Relaxed structures: amorphous SiO2/HfO2 with an oxide layer of 75% Al and 25% Be

Each slab has the added oxide between SiO2 below and HfO2 above. Learned potentials melted, quenched and relaxed it. DFT then relaxed only its middle, for up to 12 steps.

A slab (Al6Be2Hf24O107Si24), relaxed in r2SCAN:
163
Lattice="10.5 0 0 0 10.5 0 0 0 29" pbc="T T F"
O 2.996 5.014 5.374
O 5.246 6.572 5.715
O 5.366 3.873 5.775
Si 4.455 5.193 6.077
O 0.257 4.085 6.338
O 7.318 8.254 6.309
Si 1.819 4.564 6.441
O 7.016 1.911 6.513
O 10.146 8.079 6.663
Si 5.887 7.631 6.799
O 3.101 0.407 6.895
Si 5.922 2.995 7.035
O 2.465 3.141 6.963
O 1.563 6.036 7.105
Si 8.675 8.676 7.147
O 4.772 8.794 7.052
O 8.685 10.321 7.196
Si 8.118 1.306 7.547
Si 0.922 7.451 7.544
O 2.119 8.527 7.481
Si 3.167 1.871 7.643
Si 3.418 9.474 7.628
O 9.255 2.443 7.658
O 4.248 5.209 7.735
O 4.739 2.2 7.791
Si 10.026 3.853 7.792
O 6.521 4.073 8.126
O 9.201 5.213 8.192
O 6.17 6.789 8.173
Si 5.619 5.339 8.645
O 8.483 7.932 8.573
O 0.644 3.569 8.946
O 7.323 1.287 8.962
O 0.328 7.123 9.037
O 2.486 1.594 9.098
Si 9.276 6.598 9.091
O 3.622 9.763 9.231
Si 3.438 0.613 10.052
O 5.429 5.324 10.226
O 4.918 1.147 10.303
Si 6.473 1.515 10.3
Si 0.701 3.69 10.596
O 8.944 6.433 10.665
O 6.433 3.035 10.841
O 1.309 5.14 10.941
O 7.275 0.557 11.329
O 1.75 2.66 11.274
O 2.766 0.321 11.497
O 9.813 3.372 11.458
Si 5.867 4.389 11.49
O 9.669 8.809 11.782
O 0.194 0.678 11.974
Si 9.37 7.231 12.032
Si 1.669 1.317 12.118
O 7.079 5.018 12.345
O 4.598 4.376 12.517
Si 1.481 5.667 12.483
O 0.237 6.672 12.675
O 2.895 6.421 12.754
Si 9.996 9.977 12.829
Si 7.359 0.905 12.89
Si 9.235 3.22 12.992
O 7.827 2.446 13.082
O 8.109 7.254 13.051
O 5.453 6.749 13.345
O 1.527 4.381 13.44
Si 4.191 5.709 13.431
O 8.586 0.014 13.524
O 5.867 0.782 13.483
Si 6.979 6.184 13.49
O 2.063 1.593 13.737
O 9.316 4.593 13.776
O 0.543 9.638 14.011
O 10.117 2.281 14.115
Al 1.16 3.121 14.503
Al 1.734 0.105 14.812
O 3.975 5.344 14.98
O 7.201 5.7 15.022
Hf 5.039 0.917 15.223
O 3.327 10.146 15.306
O 9.86 6.939 15.512
Hf 9.023 5.199 15.657
O 4.983 2.881 15.844
O 5.594 9.454 15.755
O 6.966 1.038 15.926
Hf 9.369 1.347 15.949
O 0.922 0.874 16.121
O 0.843 3.757 16.091
Be 4.149 9.069 16.105
O 8.853 9.899 16.232
O 8.332 3.074 16.316
Al 4.468 4.519 16.39
Al 9.445 8.243 16.502
Hf 6.939 9.74 17.156
Hf 6.634 2.576 17.297
O 7.898 7.933 17.351
O 4.026 8.373 17.426
Al 1.656 3.877 17.616
O 5.797 4.524 17.603
O 3.188 4.835 17.632
O 4.888 1.107 17.692
O 9.195 5.195 17.659
Be 1.111 1.062 17.752
O 10.018 1.44 17.923
O 10.286 8.33 18.031
O 2.138 2.273 18.145
O 7.388 0.854 18.371
O 1.79 10.421 18.789
O 1.131 4.856 19.02
O 6.414 8.817 19.077
Hf 3.637 1.369 19.192
O 7.464 3.267 19.207
Al 2.727 5.709 19.182
O 2.337 7.423 19.288
Hf 4.417 8.297 19.254
Hf 8.238 7.89 19.36
Hf 8.861 1.389 19.538
Hf 9.506 4.891 19.458
Hf 0.913 8.801 19.472
Hf 6.033 4.654 19.572
O 7.427 6.115 19.615
O 4.492 6.217 19.844
O 4.618 3.059 19.964
O 9.588 9.954 20.031
O 4.242 10.111 20.049
O 9.89 3.018 20.107
O 9.906 6.809 20.09
O 3.139 1.331 21.679
O 8.389 1.331 21.668
O 3.14 4.81 21.677
O 8.39 4.808 21.669
O 3.152 8.32 21.674
O 8.403 8.32 21.664
O 0.42 1.322 21.875
O 5.668 1.321 21.874
O 0.42 4.815 21.875
O 5.669 4.815 21.873
O 0.43 8.318 21.865
O 5.678 8.319 21.862
Hf 9.816 10.069 22.15
Hf 4.551 3.069 22.165
Hf 9.803 3.067 22.158
Hf 4.564 6.568 22.156
Hf 9.816 6.566 22.151
Hf 4.563 10.069 22.158
Hf 7.153 8.318 23.25
Hf 1.893 1.319 23.265
Hf 7.146 1.32 23.257
Hf 1.895 4.815 23.264
Hf 7.146 4.815 23.257
Hf 1.901 8.317 23.258
O 3.189 3.07 23.646
O 8.44 3.069 23.637
O 3.197 6.567 23.628
O 8.448 6.567 23.62
O 3.197 10.07 23.63
O 8.448 10.071 23.619
O 0.746 3.067 23.688
O 5.998 3.069 23.686
O 0.756 6.571 23.682
O 6.008 6.573 23.678
O 0.756 10.065 23.681
O 6.009 10.066 23.68

A slab (Al6Be2Hf24O107Si24), relaxed in r2SCAN:
163
Lattice="10.5 0 0 0 10.5 0 0 0 28" pbc="T T F"
O 10.183 8.895 5.014
O 0.717 1.18 5.237
O 9.416 6.224 5.285
O 10.373 3.712 5.363
O 7.665 4.291 5.634
O 4.187 0.811 5.732
Si 0.645 10.102 5.709
O 5.076 3.48 5.777
Si 9.2 7.764 5.78
O 7.568 8.087 5.833
O 2.51 2.918 5.914
Si 9.216 4.729 5.939
O 2.205 9.547 5.865
Si 0.905 2.618 6.04
O 4.89 8.663 6.187
Si 3.995 2.358 6.306
O 5.842 6.102 6.344
Si 6.223 4.49 6.382
Si 3.746 9.859 6.405
Si 6.169 7.696 6.642
O 10.27 10.38 7.042
O 9.73 7.758 7.315
O 9.373 4.705 7.569
O 0.59 2.769 7.66
O 4.166 2.169 7.926
O 6.368 3.982 7.91
O 3.679 10.112 8.025
Si 9.988 9.17 8.056
O 6.127 0.39 8.207
O 6.428 7.874 8.266
Si 10.389 3.931 8.581
Si 4.596 0.791 8.688
O 0.977 9.071 8.676
O 8.571 9.499 8.733
O 2.383 6.774 8.999
Si 7.382 0.003 9.239
O 4.025 4.48 9.208
Si 5.674 4.335 9.316
O 1.227 4.535 9.319
O 9.354 3.512 9.749
Si 2.643 5.267 9.671
Si 1.348 7.847 9.699
O 8.133 1.302 9.837
O 6.211 5.738 9.799
Si 6.305 7.335 9.821
O 4.44 1.059 10.233
O 6.521 3.291 10.279
O 0.004 7.195 10.278
Si 8.085 2.794 10.441
O 6.598 9.895 10.538
O 7.67 7.668 10.57
O 5.005 7.785 10.691
O 2.226 8.431 10.975
O 2.921 5.634 11.222
Al 9.066 6.97 11.212
Al 3.582 7.217 11.459
Si 4.238 1.216 11.797
O 8.612 5.404 11.8
O 2.705 0.819 12.052
O 8.372 2.865 12.082
Si 6.598 9.851 12.139
O 4.528 2.734 12.279
Be 2.233 8.832 12.461
O 5.318 0.256 12.582
O 8.108 10.352 12.625
O 9.306 7.779 12.84
Si 8.143 4.315 12.873
O 0.206 1.317 12.97
O 3.237 7.82 13.096
O 6.528 4.289 13.225
Si 1.663 0.794 13.319
O 6.71 8.603 13.255
Si 5.233 3.413 13.55
O 1.746 9.669 13.649
Al 9.177 0.965 13.693
Si 8.458 8.937 13.762
O 8.845 4.869 14.248
Al 9.38 6.543 14.194
O 4.201 4.42 14.347
O 2.339 1.73 14.438
O 9.514 9.902 14.529
O 8.146 1.968 14.669
O 5.335 2.296 14.752
O 0.547 6.616 14.754
O 8.207 7.702 14.985
Hf 2.795 8.282 15.056
Al 6.692 1.323 15.287
O 4.425 7.03 15.36
O 4.437 9.46 15.432
O 7.099 10.082 15.385
Hf 6.178 8.136 15.461
Hf 3.038 3.073 15.638
Al 4.897 5.411 15.715
O 1.459 4.259 15.806
Si 0.9 5.743 16.086
O 6.548 5.943 16.13
O 1.91 9.568 16.316
O 2.058 6.725 16.745
O 4.054 4.438 16.888
O 3.303 1.539 17.032
O 9.982 5.766 16.999
O 6.31 1.195 17.086
O 9.741 0.723 17.262
Hf 7.892 4.969 17.389
O 6.255 8.887 17.388
Hf 7.928 10.116 17.374
Hf 4.478 10.151 17.375
Hf 0.628 9.752 17.701
O 9.294 8.659 17.77
O 8.479 3.166 18.11
O 6.258 4.129 18.093
O 3.632 8.697 18.267
Be 4.709 4.519 18.354
O 1.082 3.082 18.515
Hf 9.935 2.054 18.769
Hf 6.233 2.234 18.85
Hf 10.009 6.946 18.801
Hf 2.774 6.988 18.753
Hf 2.764 2.133 18.881
O 1.043 8.294 18.965
O 8.236 5.925 19.063
O 1.145 0.581 19.173
O 4.649 0.673 19.181
O 7.909 0.665 19.168
O 4.401 3.187 19.189
O 4.311 5.801 19.176
O 1.083 5.798 19.269
O 2.797 1.776 20.882
O 6.296 1.774 20.883
O 9.802 1.778 20.884
O 2.795 7.026 20.881
O 6.299 7.022 20.879
O 9.807 7.028 20.882
O 2.793 4.498 21.079
O 6.295 4.496 21.076
O 9.797 4.499 21.076
O 2.798 9.749 21.082
O 6.297 9.746 21.076
O 9.799 9.749 21.081
Hf 1.048 0.364 21.369
Hf 4.546 0.362 21.367
Hf 8.046 0.36 21.368
Hf 1.046 5.615 21.365
Hf 4.544 5.611 21.361
Hf 8.045 5.611 21.363
Hf 2.793 3.026 22.468
Hf 6.293 3.024 22.468
Hf 9.796 3.028 22.468
Hf 2.797 8.274 22.468
Hf 6.297 8.272 22.466
Hf 9.8 8.277 22.47
O 1.046 1.734 22.841
O 4.545 1.729 22.841
O 8.042 1.729 22.839
O 1.046 6.982 22.841
O 4.548 6.977 22.834
O 8.047 6.979 22.835
O 1.042 4.176 22.894
O 4.545 4.17 22.889
O 8.045 4.172 22.89
O 1.049 9.424 22.898
O 4.548 9.419 22.893
O 8.045 9.421 22.893

A slab (Al6Be2Hf24O107Si24), relaxed in r2SCAN:
163
Lattice="10.5 0 0 0 10.5 0 0 0 28" pbc="T T F"
O 1.71 0.561 5.137
O 2.025 3.406 5.264
O 2.77 6.049 5.527
O 9.518 6.581 5.517
O 8.828 3.955 5.576
O 4.935 7.755 5.64
O 2.35 8.626 5.645
O 10.242 9.147 5.611
Si 1.447 2 5.858
O 10.325 1.927 5.981
Si 1.227 9.735 5.98
O 7.623 1.511 6.085
Si 3.375 7.465 6.095
Si 2.111 4.739 6.241
O 7.717 8.217 6.191
Si 9.323 7.994 6.299
Si 8.882 2.516 6.353
Si 9.522 5.212 6.359
Si 6.15 8.318 6.611
O 0.576 4.932 6.739
O 5.924 9.937 6.704
Si 6.875 0.625 7.252
O 2.175 1.933 7.315
O 3.033 4.495 7.536
O 1.116 10.161 7.57
O 8.635 5.38 7.727
O 3.365 7.484 7.721
O 9.944 7.774 7.805
O 8.842 2.826 7.95
O 5.944 7.46 7.991
O 8.086 10.448 8.097
O 5.98 1.523 8.244
Si 1.67 0.915 8.467
Si 8.258 4.146 8.702
Si 4.543 7.228 8.81
O 6.67 3.954 8.925
Si 3.215 4.448 9.123
O 2.88 0.218 9.283
Si 5.702 2.684 9.338
Si 10.486 8.232 9.29
O 0.651 1.805 9.359
O 4.18 3.177 9.424
O 4.142 5.788 9.495
O 1.591 8.364 9.484
Si 8.394 10.333 9.698
O 1.75 4.177 9.781
O 4.242 8.44 9.846
O 9.84 9.644 9.75
O 9.473 4.053 9.885
Si 2.839 9.251 9.981
Si 0.419 3.244 10.169
O 8.454 1.268 10.46
O 10.06 7.207 10.462
O 7.273 9.454 10.528
O 6.049 2.151 10.819
O 2.627 9.622 11.545
Si 7.416 1.783 11.616
O 0.47 2.831 11.722
Si 10.45 6.663 11.935
O 1.329 5.866 11.976
Si 6.758 9.533 12.087
O 5.148 9.405 12.237
O 9.156 5.787 12.338
O 7.921 3.045 12.441
O 7.155 0.528 12.616
Si 3.725 9.938 12.696
O 7.362 8.395 13.028
O 3.813 1.005 13.076
Al 0.793 2.007 13.171
O 0.203 7.794 13.208
Be 2.041 5.84 13.271
O 0.714 0.335 13.467
Hf 8.009 4.731 13.456
O 3.525 6.199 13.542
O 4.803 3.42 13.796
Al 1.138 9.224 13.777
O 2.247 2.901 13.937
O 6.378 5.773 13.906
O 2.976 9.083 13.887
Si 3.782 2.236 14.126
Al 4.765 5.095 14.233
O 10.391 2.944 14.53
O 1.212 5.661 14.708
O 8.882 5.959 14.92
Hf 7.192 7.71 14.867
Al 1.344 3.932 15.13
Al 10.328 7.12 15.118
O 8.019 3.592 15.248
Hf 3.452 7.44 15.21
O 5.231 8.045 15.211
O 9.076 8.486 15.249
O 1.232 8.467 15.502
O 3.878 1.69 15.642
Si 9.19 2.535 15.591
O 4.053 5.391 15.837
O 8.959 1.005 15.92
Be 8.801 9.825 16.041
O 7.175 9.631 16.287
O 1.117 0.954 16.491
O 7.018 6.412 16.608
O 1.97 3.605 16.72
Hf 8.537 5.079 16.855
O 10.1 6.555 16.935
Al 1.239 9.671 16.894
O 9.712 3.156 17.061
O 3.205 7.177 17.243
Hf 2.901 1.622 17.345
O 3.036 9.989 17.341
O 9.932 9.712 17.352
Hf 3.082 5.076 17.692
O 7.122 3.789 17.753
Hf 10.108 1.282 17.992
Hf 6.75 10.119 18.096
O 3.98 3.279 18.153
Hf 6.521 6.989 18.41
Hf 9.874 7.798 18.45
O 1.238 8.615 18.509
O 5.315 8.653 18.525
O 5.291 1.057 18.628
O 7.965 8.517 18.613
Hf 3.228 8.475 18.66
O 8.296 0.769 18.839
O 8.384 5.986 18.832
O 1.373 1.02 18.903
Hf 5.81 3.117 18.868
O 5.009 5.636 18.873
O 1.65 5.725 18.901
O 3.156 1.999 20.5
O 6.656 2.006 20.505
O 10.15 2.003 20.494
O 3.165 7.247 20.495
O 10.155 7.249 20.49
O 6.671 7.254 20.499
O 3.161 4.72 20.696
O 6.66 4.726 20.702
O 10.16 4.72 20.692
O 3.163 9.972 20.687
O 6.661 9.976 20.695
O 10.158 9.975 20.684
Hf 1.409 0.587 20.973
Hf 4.912 0.59 20.986
Hf 8.409 0.594 20.979
Hf 1.41 5.833 20.977
Hf 4.912 5.838 20.984
Hf 8.414 5.842 20.981
Hf 3.157 3.249 22.088
Hf 10.157 3.25 22.084
Hf 6.658 3.256 22.092
Hf 3.163 8.501 22.078
Hf 6.666 8.504 22.084
Hf 10.161 8.503 22.074
O 1.402 1.953 22.449
O 1.411 7.206 22.444
O 4.904 1.956 22.462
O 8.409 1.961 22.457
O 1.408 4.397 22.511
O 4.905 4.399 22.516
O 8.411 4.404 22.513
O 4.916 7.207 22.454
O 8.421 7.21 22.456
O 1.412 9.647 22.499
O 4.911 9.647 22.508
O 8.414 9.654 22.506

A slab (Al6Be2Hf24O107Si24), relaxed in r2SCAN:
163
Lattice="10.5 0 0 0 10.5 0 0 0 28" pbc="T T F"
O 8.546 9.016 5.134
O 9.991 1.163 5.331
O 8.214 6.169 5.364
O 1.482 3.083 5.759
O 9.409 3.753 5.777
Si 7.879 7.685 5.898
Si 9.007 10.452 5.886
O 6.736 4.058 5.96
O 2.165 5.665 6.043
O 7.59 0.715 6.103
Si 10.462 2.546 6.12
O 6.249 7.796 6.053
Si 8.198 4.75 6.207
O 3.49 7.952 6.346
O 4.088 3.887 6.38
Si 2.477 4.132 6.528
O 5.176 10.099 6.569
Si 4.969 8.501 6.791
Si 2.273 7.023 6.941
Si 5.566 3.624 7.008
O 0.841 7.789 6.99
Si 6.334 0.602 7.121
O 9.816 9.944 7.211
O 5.664 2.043 7.321
O 8.616 7.689 7.335
O 10.492 2.224 7.703
Si 10.016 8.405 7.712
O 8.33 4.993 7.824
O 2.137 4.033 8.112
O 5.89 4.426 8.407
O 4.992 8.235 8.38
O 6.987 0.029 8.486
O 2.608 6.528 8.466
Si 7.31 4.896 9.088
Si 0.051 1.726 9.211
O 10.295 8.471 9.245
Si 2.129 5.194 9.292
O 1.283 0.71 9.529
O 9.138 1.032 9.536
Si 4.253 8.475 9.791
O 2.656 8.914 9.785
Si 7.746 0.337 9.879
O 0.737 5.699 9.978
O 6.957 6.175 10.005
O 0.091 3.035 10.148
O 8.004 3.781 10.089
O 3.07 4.724 10.497
O 4.9 9.744 10.621
Si 1.738 10.043 10.558
O 4.641 7.245 10.732
Si 9.66 8.727 10.687
O 8.22 9.485 10.688
O 6.8 1.279 10.764
Si 9.29 3.447 11.059
O 4.572 2.742 11.231
Si 5.993 6.502 11.31
O 9.432 7.255 11.258
Si 0.045 6.058 11.407
O 0.411 9.523 11.368
Si 3.986 4.208 11.726
O 2.704 0.108 11.752
Si 5.849 1.979 11.836
O 9.673 4.79 11.875
O 5.294 5.151 11.872
Si 4.198 10.095 12.033
O 9.177 2.327 12.195
O 6.819 7.309 12.418
O 0.993 6.547 12.586
O 5.2 0.71 12.736
O 6.602 2.893 12.87
O 3.18 4.054 13.118
Be 7.784 8.269 13.086
O 4.42 8.997 13.228
O 7.265 9.638 13.735
O 9.29 8.409 13.793
Be 5.798 10.021 13.828
Al 9.581 2.488 13.866
Al 0.325 7.485 13.905
O 1.646 8.555 14.328
O 9.965 0.778 14.427
O 0.75 3.008 14.411
Si 6.679 3.3 14.447
O 6.2 4.882 14.488
O 2.915 0.422 14.572
Al 2.308 3.955 14.608
Al 8.802 9.935 14.619
O 8.228 3.022 14.811
Hf 3.362 8.93 15.014
O 5.577 2.401 15.229
O 0.028 6.376 15.227
O 5.285 10.189 15.306
Hf 1.27 1.191 15.385
Al 4.269 1.305 15.54
O 2.917 2.639 15.827
O 2.656 5.199 15.867
Hf 6.051 5.903 16.1
O 4.852 7.699 16.131
O 8.231 10.086 16.316
O 7.417 7.332 16.717
O 7.051 4.375 16.848
O 2.368 7.875 16.785
Hf 6.352 9.155 16.783
O 0.787 10.481 16.806
Hf 0.908 6.105 16.857
O 3.56 0.38 16.98
O 0.958 4.021 17.087
Hf 3.008 3.904 17.624
Al 1.247 9.062 17.614
O 6.297 0.521 17.686
O 4.742 5.414 17.735
O 10.441 7.919 17.746
O 9.721 1.964 17.972
Hf 8.29 0.628 18.155
O 4.609 2.66 18.247
O 9.885 5.509 18.27
Hf 3.708 7.42 18.275
Hf 8.672 7.185 18.376
O 5.056 8.955 18.434
Hf 6.24 3.961 18.493
Hf 4.521 0.563 18.587
Hf 10.498 3.556 18.717
O 2.361 5.789 18.717
O 7.854 9.149 18.796
O 1.928 2.633 18.902
O 2.394 9.089 18.938
O 7.359 2.338 18.971
O 7.282 5.755 19.005
O 3.601 0.482 20.514
O 8.854 0.484 20.523
O 3.6 3.986 20.516
O 8.851 3.987 20.523
O 3.602 7.484 20.515
O 8.853 7.483 20.522
O 1.074 0.489 20.714
O 6.326 0.491 20.714
O 1.072 3.989 20.711
O 6.325 3.99 20.714
O 1.075 7.488 20.713
O 6.326 7.49 20.716
Hf 2.188 2.24 20.999
Hf 7.44 2.24 21.006
Hf 2.189 5.739 20.999
Hf 7.441 5.739 21.008
Hf 2.19 9.238 21
Hf 7.441 9.24 21.007
Hf 4.853 0.488 22.1
Hf 10.106 0.488 22.106
Hf 4.853 3.988 22.1
Hf 10.106 3.988 22.105
Hf 4.853 7.489 22.101
Hf 10.105 7.488 22.105
O 0.751 2.24 22.527
O 3.558 2.237 22.47
O 5.999 2.239 22.527
O 8.81 2.24 22.479
O 0.753 5.738 22.526
O 3.56 5.74 22.471
O 6 5.738 22.528
O 8.811 5.74 22.481
O 0.752 9.24 22.526
O 3.56 9.236 22.472
O 6 9.241 22.527
O 8.812 9.236 22.48

A slab (Al6Be2Hf24O107Si24), relaxed in r2SCAN:
163
Lattice="10.5 0 0 0 10.5 0 0 0 28" pbc="T T F"
O 1.194 2.421 5.074
O 9.444 0.815 5.434
O 3.773 2.955 5.499
O 1.853 4.984 5.457
O 1.628 7.661 5.552
O 5.391 8.342 5.708
O 7.312 9.922 5.733
O 5.031 0.62 5.848
Si 2.246 3.444 5.792
O 3.962 6.274 5.778
Si 0.433 1.247 5.896
O 1.341 10.381 5.853
O 9.752 8.802 6.022
Si 2.404 6.354 6.147
O 6.418 5.698 6.279
Si 0.856 8.887 6.29
Si 5.823 9.786 6.321
Si 8.786 10.09 6.285
Si 4.861 2.137 6.406
O 6.269 3.005 6.418
Si 5.295 6.881 6.421
Si 6.443 4.4 7.271
O 0.125 1.775 7.399
O 2.088 3.343 7.391
O 2.34 6.485 7.776
O 1.108 8.76 7.888
O 8.699 10.322 7.901
O 4.353 1.982 7.957
O 5.27 7.155 8.023
O 5.719 9.681 7.95
O 5.158 4.375 8.267
O 7.704 4.504 8.302
Si 0.986 2.712 8.379
Si 1.553 7.498 8.789
Si 5.941 8.342 8.879
O 0.121 3.906 9.026
Si 4.606 3.092 9.113
O 7.543 8.315 9.052
Si 8.348 9.702 9.323
O 0.542 6.504 9.537
O 1.55 1.833 9.625
Si 7.709 4.651 9.91
O 7.556 0.427 10.022
O 5.603 2.212 10.025
O 2.416 8.154 10.046
Si 10.493 5.11 10.118
O 3.539 3.764 10.161
O 6.435 5.54 10.302
O 9.534 9.197 10.273
O 8.963 5.486 10.398
O 5.368 8.15 10.36
O 7.888 3.152 10.545
Si 7.007 1.798 10.648
Si 1.464 1.256 11.141
Si 5.706 6.738 11.122
O 2.53 0.03 11.262
O 4.264 6.08 11.399
O 10.489 0.694 11.515
Si 2.333 8.911 11.501
Si 3.926 4.514 11.572
O 0.533 4.616 11.551
Si 10.03 9.649 11.744
O 0.817 8.732 12.095
O 6.879 1.388 12.202
O 5.128 3.679 12.235
O 1.712 2.369 12.294
O 6.622 7.092 12.361
O 2.779 4.634 12.704
O 3.29 8.464 12.734
Si 1.344 3.897 12.752
O 8.959 9.567 12.92
Si 7.182 1.177 13.722
Al 5.374 3.536 13.889
Al 6.713 6.743 14.004
O 0.716 4.021 14.216
O 8.552 1.725 14.283
O 6.202 5.036 14.425
Al 3.606 8.125 14.383
O 6.74 10.194 14.364
O 5.881 1.941 14.47
Al 8.339 9.137 14.458
O 5.178 7.35 14.739
O 7.992 7.512 14.823
O 4.042 3.756 15.025
O 2.869 6.797 15.343
O 3.486 9.635 15.474
Be 0.081 4.259 15.564
Hf 5.195 0.266 15.689
Al 9.527 1.469 15.739
Hf 4.65 5.586 15.697
O 9 10.158 15.773
O 9.504 3.293 16.123
Be 3.453 3.182 16.335
O 0.653 1.107 16.712
O 3.626 1.609 16.677
O 0.611 5.256 16.784
O 6.012 9.201 16.852
O 6.224 1.322 17.089
O 3.289 4.648 17.143
O 5.929 4.689 17.077
Hf 2.217 10.386 17.133
Hf 2.112 6.515 17.169
O 1.323 8.503 17.164
O 8.653 1.507 17.39
Hf 7.752 3.412 17.42
O 8.477 5.244 17.505
Hf 7.848 10.15 17.529
O 8.628 8.268 17.554
O 4.109 6.865 17.971
Al 8.038 6.763 18.172
O 3.916 10.141 18.395
Hf 5.188 8.525 18.585
Hf 4.975 1.476 18.709
Hf 10.354 1.605 18.68
Hf 4.802 4.735 18.722
Hf 10.29 4.897 18.684
Hf 10.372 8.484 18.702
O 3.889 3.054 19.034
O 9.072 3.281 18.986
O 6.523 6.891 19.039
O 9.322 10.223 18.96
O 1.331 10.397 19.018
O 1.076 3.23 19.085
O 6.414 3.203 19.074
O 1.375 6.634 19.081
O 6.472 10.192 19.173
O 9.403 6.721 19.275
O 0.111 1.486 20.763
O 5.361 1.484 20.765
O 0.11 4.987 20.762
O 5.36 4.987 20.763
O 0.11 8.488 20.762
O 5.36 8.485 20.762
O 2.639 1.478 20.959
O 7.889 1.48 20.96
O 2.639 4.977 20.959
O 7.889 4.978 20.961
O 2.639 8.478 20.959
O 7.889 8.478 20.958
Hf 1.526 3.228 21.247
Hf 6.776 3.23 21.248
Hf 1.526 6.729 21.245
Hf 6.776 6.729 21.247
Hf 1.525 10.229 21.248
Hf 6.776 10.228 21.247
Hf 4.112 1.478 22.349
Hf 9.363 1.479 22.349
Hf 4.111 4.978 22.348
Hf 9.362 4.979 22.347
Hf 4.112 8.477 22.347
Hf 9.362 8.478 22.348
O 0.157 3.234 22.717
O 5.407 3.232 22.72
O 0.158 6.733 22.718
O 5.407 6.733 22.72
O 0.157 10.233 22.721
O 5.407 10.23 22.719
O 2.966 3.227 22.774
O 8.217 3.228 22.776
O 2.966 6.727 22.771
O 8.217 6.728 22.773
O 2.967 10.227 22.773
O 8.217 10.228 22.772

A slab (Al6Be2Hf24O107Si24), relaxed in r2SCAN:
163
Lattice="10.5 0 0 0 10.5 0 0 0 28" pbc="T T F"
O 4.05 3.231 5.113
O 6.595 4.036 5.186
O 1.349 4.02 5.365
O 7.47 6.649 5.376
O 6.12 1.372 5.523
O 5.039 7.69 5.531
O 3.249 5.728 5.596
Si 5.555 2.891 5.698
O 6.96 9.418 5.733
Si 2.902 4.169 5.846
O 9.084 4.483 5.784
Si 7.578 5.099 5.95
Si 6.583 7.89 6.012
O 8.576 0.774 6.204
Si 0.034 3.964 6.35
Si 3.808 7.034 6.36
Si 7.029 0.372 6.459
O 2.605 8.134 6.47
O 0.008 2.388 6.738
O 0.534 10.145 6.702
Si 9.966 0.881 7.014
O 5.448 2.96 7.304
O 2.979 3.756 7.437
Si 1.488 8.949 7.355
O 0.316 5.029 7.541
O 6.995 5.216 7.485
O 6.71 7.757 7.637
O 4.504 6.445 7.734
O 0.514 7.755 7.911
O 6.599 0.377 8.083
Si 6.077 6.374 8.204
Si 4.164 3.02 8.261
O 2.411 9.719 8.441
O 9.461 0.794 8.544
Si 0.559 6.25 8.552
O 3.743 1.508 8.669
Si 7.821 1.077 9.049
O 7.244 2.571 9.337
O 2.047 6.154 9.267
Si 2.736 0.483 9.414
O 4.853 3.594 9.619
O 6.19 5.786 9.714
O 9.969 6.11 9.716
O 1.377 1.201 9.934
O 0.229 3.562 10.147
Si 6.703 3.995 10.075
O 3.749 7.897 10.399
O 7.753 0.281 10.456
O 8.21 4.453 10.455
Si 9.741 4.786 10.653
Si 2.795 6.579 10.651
O 3.521 10.455 10.739
Si 1.19 2.502 10.915
O 2.666 2.998 11.242
O 3.87 5.475 11.178
Be 5.501 5.8 11.266
Al 4.206 3.744 11.417
Si 4.112 9.115 11.385
O 5.987 4.194 11.551
O 5.735 9.448 11.613
Si 6.858 0.153 11.762
O 1.741 6.841 11.826
O 6.176 1.537 12.218
O 10.115 5.056 12.172
O 0.384 2.099 12.302
O 5.75 6.883 12.272
Al 0.976 5.774 12.917
O 3.544 8.849 12.863
O 7.77 9.911 12.897
Hf 6.693 8.094 13.317
O 4.501 3.338 13.382
O 8.193 6.923 13.579
Si 5.65 2.147 13.662
O 1.85 4.397 13.749
Be 9.068 10.16 13.787
Si 0.191 1.994 13.884
O 9.312 1.15 14.152
O 4.798 0.933 14.327
Si 3.565 8.147 14.318
O 10.009 9.118 14.259
O 3.31 6.572 14.364
O 1.521 1.484 14.603
O 6.902 2.537 14.579
O 0.234 6.168 14.555
O 5.169 8.358 14.801
O 10.059 3.233 14.924
Hf 3.669 4.633 14.897
Hf 9.292 7.522 15.023
Al 0.727 4.577 15.11
O 2.677 9.126 15.251
Al 8.431 2.243 15.362
O 7.496 8.707 15.42
Hf 3.22 1.092 15.473
O 5.497 5.011 15.571
Si 6.09 8.709 16.201
O 3.657 2.912 16.271
O 1.934 4.787 16.331
O 8.183 0.984 16.684
O 8.491 6.479 16.692
O 7.881 3.475 16.938
O 5.56 10.055 16.865
Hf 6.752 5.375 17.014
O 5.948 7.341 17.105
O 2.982 0.19 17.189
O 3.032 7.091 17.223
Hf 1.894 8.906 17.169
O 0.192 9.899 17.238
O 0.541 7.325 17.485
Al 7.02 1.963 17.612
Al 1.665 5.865 17.711
O 5.394 1.955 18.191
Hf 9.366 0.242 18.323
O 10.433 1.976 18.338
Hf 3.889 3.424 18.429
O 0.11 5.11 18.392
O 5.31 5.119 18.39
Hf 9.308 6.958 18.497
Hf 4.402 0.01 18.617
Hf 9.402 3.567 18.613
Hf 4.448 7.109 18.629
O 8.551 8.815 18.859
O 2.779 5.21 18.983
O 8.027 5.347 18.979
O 2.775 8.919 19.01
O 2.97 1.866 19.097
O 7.964 1.859 19.076
O 5.306 8.817 19.115
O 4.021 0.074 20.665
O 9.27 0.075 20.658
O 4.019 3.571 20.666
O 9.268 3.572 20.66
O 4.016 7.069 20.659
O 9.266 7.07 20.654
O 1.485 7.072 20.848
O 6.736 7.07 20.848
O 1.491 0.074 20.859
O 6.738 0.07 20.855
O 1.488 3.571 20.859
O 6.738 3.569 20.858
Hf 2.605 1.823 21.15
Hf 7.854 1.82 21.143
Hf 2.602 5.323 21.143
Hf 7.852 5.321 21.137
Hf 2.602 8.82 21.141
Hf 7.852 8.82 21.135
Hf 0.016 0.07 22.246
Hf 5.267 0.068 22.25
Hf 0.013 3.571 22.248
Hf 0.013 7.071 22.24
Hf 5.265 7.068 22.243
Hf 5.266 3.57 22.251
O 3.968 1.824 22.629
O 9.217 1.823 22.62
O 3.967 5.324 22.621
O 9.215 5.326 22.616
O 3.968 8.819 22.615
O 9.217 8.822 22.611
O 1.159 1.822 22.673
O 6.411 1.818 22.669
O 1.158 5.324 22.667
O 6.41 5.322 22.665
O 1.16 8.818 22.665
O 6.412 8.816 22.665
